Relaxed crystal structures

Sr2Mn2O5 (Ima2), relaxed in r2SCAN+U:
{"group": "Ima2", "cell": {"a": 16.754, "b": 5.351, "c": 5.363}, "sites": [["Sr", "8c", 0.1107, 0.0051, 0.5], ["Mn", "4a", 0, 0, -0.0012], ["Mn", "4b", 0.25, 0.9284, 0.9582], ["O", "8c", 0.9999, 0.2506, 0.248], ["O", "8c", 0.1419, 0.002, 0.0038], ["O", "4b", 0.25, 0.9112, 0.602]]}

Sr4Mn4O11 (Amm2), relaxed in r2SCAN+U:
{"group": "Amm2", "cell": {"a": 9.158, "b": 5.462, "c": 9.558}, "sites": [["Sr", "4c", 0.279, 0, 0], ["Sr", "2a", 0, 0, 0.3254], ["Sr", "2b", 0.5, 0, 0.6628], ["Mn", "4c", 0.1396, 0, 0.6602], ["Mn", "4c", 0.3622, 0, 0.3293], ["O", "4c", 0.2676, 0, 0.4984], ["O", "8f", 0.24, 0.2507, 0.2598], ["O", "4d", 0, 0.2297, 0.5929], ["O", "2b", 0.5, 0, 0.1688], ["O", "4e", 0.5, 0.232, 0.3973]]}

Sr2Mn2O5 (Cmcm), relaxed in r2SCAN+U:
{"group": "Cmcm", "cell": {"a": 5.469, "b": 9.577, "c": 9.202}, "sites": [["Sr", "4a", 0, 0, 0], ["Sr", "4c", 0, 0.3282, 0.25], ["Mn", "8f", 0, 0.6643, 0.1113], ["O", "4b", 0, 0.5, 0], ["O", "8d", 0.25, 0.25, 0], ["O", "8g", 0.2346, 0.5986, 0.25]]}

Sr2Mn2O5 (Ama2), relaxed in r2SCAN+U:
{"group": "Ama2", "cell": {"a": 9.043, "b": 9.558, "c": 5.532}, "sites": [["Sr", "4a", 0, 0, -0.0206], ["Sr", "4b", 0.25, 0.3407, 0], ["Mn", "8c", 0.1101, 0.6722, 0.0088], ["O", "4a", 0, 0.5, 0.9966], ["O", "8c", 0.9585, 0.7764, 0.2042], ["O", "4b", 0.25, 0.8246, 1.0125], ["O", "4b", 0.25, 0.5952, 0.2414]]}

Sr2Mn2O5 (Amm2), relaxed in r2SCAN+U:
{"group": "Amm2", "cell": {"a": 9.126, "b": 5.624, "c": 9.481}, "sites": [["Sr", "4c", 0.2899, 0, 0], ["Sr", "2a", 0, 0, 0.3365], ["Sr", "2b", 0.5, 0, 0.6699], ["Mn", "4c", 0.1396, 0, 0.6742], ["Mn", "4c", 0.3605, 0, 0.3368], ["O", "4c", 0.2264, 0, 0.4909], ["O", "8f", 0.2545, 0.2343, 0.2445], ["O", "2a", 0, 0, 0.8284], ["O", "2b", 0.5, 0, 0.1884], ["O", "4e", 0.5, 0.2284, 0.4219]]}

Sr2MgMnO5 (Amm2), relaxed in r2SCAN+U:
{"group": "Amm2", "cell": {"a": 9.345, "b": 5.628, "c": 9.51}, "sites": [["Sr", "4c", 0.3004, 0, 0], ["Sr", "2a", 0, 0, 0.3267], ["Sr", "2b", 0.5, 0, 0.6696], ["Mg", "4c", 0.1654, 0, 0.6766], ["Mn", "4c", 0.3609, 0, 0.3337], ["O", "4c", 0.2189, 0, 0.4807], ["O", "8f", 0.2663, 0.2322, 0.2389], ["O", "2a", 0, 0, 0.7903], ["O", "2b", 0.5, 0, 0.1886], ["O", "4e", 0.5, 0.224, 0.4218]]}

Sr4Mn2Mo2O11 (P1), relaxed in r2SCAN+U:
{"group": "P1", "cell": {"a": 5.646, "b": 5.705, "c": 9.355, "alpha": 87.92, "beta": 88.25, "gamma": 60.69}, "sites": [["Sr", "1a", 0, 0, 0], ["Sr", "1a", 0.0418, 0.0134, 0.5745], ["Sr", "1a", 0.3525, 0.3352, 0.7891], ["Sr", "1a", 0.6616, 0.7088, 0.2993], ["Mn", "1a", 0.3111, 0.3428, 0.1531], ["Mn", "1a", 0.3668, 0.3483, 0.4337], ["Mo", "1a", 0.6556, 0.6653, 0.9351], ["Mo", "1a", 0.7008, 0.6739, 0.6582], ["O", "1a", 0.0485, 0.458, 0.5676], ["O", "1a", 0.2159, 0.621, 0.287], ["O", "1a", 0.2575, 0.1598, 0.3151], ["O", "1a", 0.358, 0.8913, 0.7845], ["O", "1a", 0.4015, 0.5406, 0.0153], ["O", "1a", 0.5061, 0.5534, 0.5293], ["O", "1a", 0.5298, 0.0071, 0.0554], ["O", "1a", 0.6116, 0.0153, 0.5314], ["O", "1a", 0.7914, 0.3461, 0.7968], ["O", "1a", 0.8818, 0.7909, 0.8054], ["O", "1a", 0.9333, 0.4566, 0.0716]]}

Sr4Mn4O11 (Cm), relaxed in r2SCAN+U:
{"group": "Cm", "cell": {"a": 9.449, "b": 5.473, "c": 9.669, "beta": 109.1}, "sites": [["Sr", "2a", 0.995, 0, 0.985], ["Sr", "2a", 0.3966, 0, 0.2462], ["Sr", "2a", 0.1558, 0, 0.5077], ["Sr", "2a", 0.5582, 0, 0.7161], ["Mn", "2a", 0.6873, 0, 0.0858], ["Mn", "2a", 0.7646, 0, 0.3598], ["Mn", "2a", 0.8596, 0, 0.6306], ["Mn", "2a", 0.2842, 0, 0.8651], ["O", "2a", 0.4896, 0, 0.9513], ["O", "4b", 0.7714, 0.2551, 0.006], ["O", "4b", 0.6536, 0.2326, 0.2238], ["O", "2a", 0.6569, 0, 0.5012], ["O", "4b", 0.8938, 0.2284, 0.491], ["O", "2a", 0.0629, 0, 0.7538], ["O", "4b", 0.8044, 0.2527, 0.7346]]}

Sr4Mn4O11 (Amm2), relaxed in r2SCAN:
{"group": "Amm2", "cell": {"a": 9.078, "b": 5.444, "c": 9.533}, "sites": [["Sr", "4c", 0.2756, 0, 0], ["Sr", "2a", 0, 0, 0.3267], ["Sr", "2b", 0.5, 0, 0.6624], ["Mn", "4c", 0.1377, 0, 0.6599], ["Mn", "4c", 0.3619, 0, 0.3286], ["O", "4c", 0.2648, 0, 0.4976], ["O", "8f", 0.2398, 0.2511, 0.2578], ["O", "4d", 0, 0.2301, 0.589], ["O", "2b", 0.5, 0, 0.1687], ["O", "4e", 0.5, 0.232, 0.3976]]}

Sr4Mn4O11 (Amm2), relaxed in PBEsol:
{"group": "Amm2", "cell": {"a": 8.919, "b": 5.393, "c": 9.433}, "sites": [["Sr", "4c", 0.2717, 0, 0], ["Sr", "2a", 0, 0, 0.3264], ["Sr", "2b", 0.5, 0, 0.6652], ["Mn", "4c", 0.1348, 0, 0.6577], ["Mn", "4c", 0.36, 0, 0.3299], ["O", "4c", 0.2704, 0, 0.5033], ["O", "8f", 0.2352, 0.2512, 0.2596], ["O", "4d", 0, 0.2313, 0.5788], ["O", "2b", 0.5, 0, 0.1707], ["O", "4e", 0.5, 0.2358, 0.3975]]}
